Relaxed point defects in ZnMo2O7 (P21)

Each is one defect in a periodic cell, named by the atoms that it adds and removes. Nearby atoms may have rearranged, and its site needn't be the most stable one. Unless it was free, the lattice is the bulk crystal's, which may come from another functional.

Cu in place of one Zn atom (CuMo12O42Zn5, charge +1), loosely relaxed in HSE06:
60
Lattice="4.9457 0 8.4462 5.2569 -8.8428 0.6955 10.825 0 -6.3597" pbc="T T T"
O 12.467 -4.144 -5.266
O 15.96 -8.722 -4.119
O 13.174 -8.277 -4.117
O 9.02 -3.75 -3.511
Mo 12.676 -3.485 -3.501
O 12.02 -1.963 -3.132
O 14.272 -3.664 -2.834
O 11.676 -4.591 -2.633
Cu 16.724 -8.597 -2.466
O 9.874 -0.073 -2.357
O 9.226 -6.367 -2.011
Zn 9.86 -4.501 -1.816
O 12.474 -8.254 -1.458
Mo 8.571 -7.847 -1.446
O 14.579 -6.348 -1.297
Zn 15.098 -4.415 -1.19
O 17.484 -8.166 -0.848
Mo 13.989 -7.864 -0.76
O 8.242 -3.769 -0.818
O 5.491 -4.274 -0.749
O 7.332 -6.304 -0.161
O 13.367 -3.865 -0.184
O 10.723 -4.668 0.038
Mo 7.003 -4.629 0.009
O 8.77 -8.41 0.371
O 12.814 -6.462 0.61
O 15.931 -4.364 0.644
Mo 12.288 -4.819 0.738
O 14.279 -8.607 0.933
O 17.783 -6.389 1.274
Mo 17.437 -4.707 1.423
O 3.125 -1.807 1.4
Mo 3.431 -0.151 1.394
O 19.367 -8.493 1.717
O 6.97 -4.162 1.79
Mo 8.829 -0.277 2.02
O 8.449 -1.937 2.144
O 12.27 -4.204 2.482
O 13.769 -1.864 2.839
Mo 14.113 -0.213 2.782
O 10.195 -8.713 2.866
O 7.443 -8.157 3.057
O 12.831 -8.265 3.516
Mo 7.167 -3.481 3.533
O 15.554 -8.816 3.577
O 6.449 -1.967 3.946
Zn 5.932 -0.078 3.902
Mo 12.405 -3.561 4.242
O 8.717 -3.71 4.264
O 6.139 -4.586 4.356
O 11.723 -2.024 4.63
Zn 11.159 -0.145 4.672
O 4.026 -0.119 4.824
O 11.38 -4.661 5.076
O 9.362 -0.13 5.605
O 8.942 -6.392 5.867
Zn 9.526 -4.464 5.928
O 11.996 -8.187 6.254
Mo 8.23 -7.878 6.311
O 7.834 -3.863 6.929

Cu in place of one Zn atom (CuMo12O42Zn5, atomic moments summing to 1 μB), loosely relaxed in HSE06:
60
Lattice="4.9457 0 8.4462 5.2569 -8.8428 0.6955 10.825 0 -6.3597" pbc="T T T"
O 12.497 -4.159 -5.242
O 10.631 -0.032 -4.945
O 13.17 -8.251 -4.161
O 9.039 -3.716 -3.483
Mo 12.732 -3.453 -3.487
O 12.044 -1.956 -3.065
O 14.304 -3.664 -2.781
O 11.715 -4.57 -2.648
Cu 16.726 -8.725 -2.504
O 9.723 -0.08 -2.341
O 9.298 -6.371 -1.936
Zn 9.879 -4.487 -1.816
O 12.359 -8.153 -1.49
Mo 8.603 -7.877 -1.475
O 14.557 -6.337 -1.247
Zn 15.112 -4.442 -1.133
O 17.558 -8.16 -0.821
Mo 13.911 -7.865 -0.793
O 8.204 -3.81 -0.81
O 5.481 -4.413 -0.698
O 7.403 -6.358 -0.072
O 13.428 -3.806 -0.1
O 10.726 -4.482 0.018
Mo 7.012 -4.694 0.055
O 8.815 -8.57 0.275
O 12.704 -6.381 0.634
O 15.981 -4.408 0.681
Mo 12.266 -4.726 0.764
O 14.153 -8.594 0.936
O 17.894 -6.371 1.323
Mo 3.49 -0.261 1.339
O 3.125 -1.924 1.435
Mo 17.503 -4.702 1.45
O 19.354 -8.585 1.662
O 6.962 -4.171 1.822
Mo 8.794 -0.274 2.009
O 8.397 -1.935 2.137
O 12.203 -4.195 2.529
Mo 14.046 -0.292 2.725
O 10.27 -8.814 2.795
O 13.629 -1.948 2.838
O 7.535 -8.238 2.914
O 15.562 -8.833 3.498
O 12.84 -8.236 3.547
Mo 7.185 -3.459 3.559
Zn 5.92 -0.061 3.89
O 6.486 -1.945 3.998
O 8.741 -3.696 4.27
Mo 12.426 -3.482 4.264
O 6.158 -4.557 4.393
Zn 11.181 -0.079 4.61
O 11.733 -1.967 4.71
O 4.07 -0.136 4.762
O 11.401 -4.583 5.101
O 9.335 -0.14 5.467
O 8.964 -6.378 5.815
Zn 9.544 -4.492 5.94
O 12.002 -8.123 6.243
Mo 8.277 -7.89 6.274
O 7.878 -3.823 6.949

Cu in place of one Zn atom (CuMo12O42Zn5, charge -1), loosely relaxed in HSE06:
60
Lattice="4.9457 0 8.4462 5.2569 -8.8428 0.6955 10.825 0 -6.3597" pbc="T T T"
O 12.49 -4.146 -5.24
O 10.609 -0.058 -5.073
O 13.173 -8.217 -4.155
O 9.037 -3.698 -3.464
Mo 12.763 -3.433 -3.477
Cu 11.472 -0.012 -3.176
O 12.071 -1.958 -3.006
O 14.327 -3.673 -2.751
O 11.718 -4.56 -2.663
O 9.553 -0.159 -2.331
O 9.308 -6.372 -1.921
Zn 9.895 -4.488 -1.82
O 12.257 -8.094 -1.476
Mo 8.61 -7.894 -1.499
O 14.558 -6.373 -1.22
Zn 15.105 -4.493 -1.115
O 17.567 -8.093 -0.76
Mo 13.843 -7.893 -0.794
O 8.207 -3.804 -0.802
O 5.484 -4.391 -0.689
O 7.394 -6.349 -0.067
O 13.433 -3.806 -0.074
O 10.71 -4.431 0.023
Mo 7.012 -4.686 0.063
O 8.827 -8.601 0.222
O 12.647 -6.354 0.678
O 15.989 -4.397 0.687
Mo 12.243 -4.697 0.785
O 14.094 -8.595 0.961
Mo 3.521 -0.282 1.312
O 17.928 -6.326 1.35
Mo 17.52 -4.666 1.456
O 3.103 -1.951 1.469
O 19.31 -8.623 1.63
O 6.957 -4.164 1.83
Mo 8.778 -0.27 2.022
O 8.382 -1.936 2.144
O 5.065 -0.002 2.057
O 12.166 -4.18 2.55
Mo 14.01 -0.31 2.699
O 7.62 -8.213 2.844
O 13.585 -1.982 2.861
O 15.567 -8.833 3.472
O 12.843 -8.224 3.58
Mo 7.183 -3.451 3.568
Zn 5.886 -0.056 3.888
O 6.492 -1.937 4.017
O 8.745 -3.685 4.267
Mo 12.434 -3.427 4.269
O 6.164 -4.551 4.404
Zn 11.202 -0.027 4.591
O 4.054 -0.152 4.704
O 11.735 -1.926 4.752
O 11.4 -4.529 5.102
O 9.318 -0.146 5.4
O 8.991 -6.353 5.811
Zn 9.542 -4.487 5.944
O 11.994 -8.115 6.244
Mo 8.295 -7.881 6.262
O 7.893 -3.773 6.955
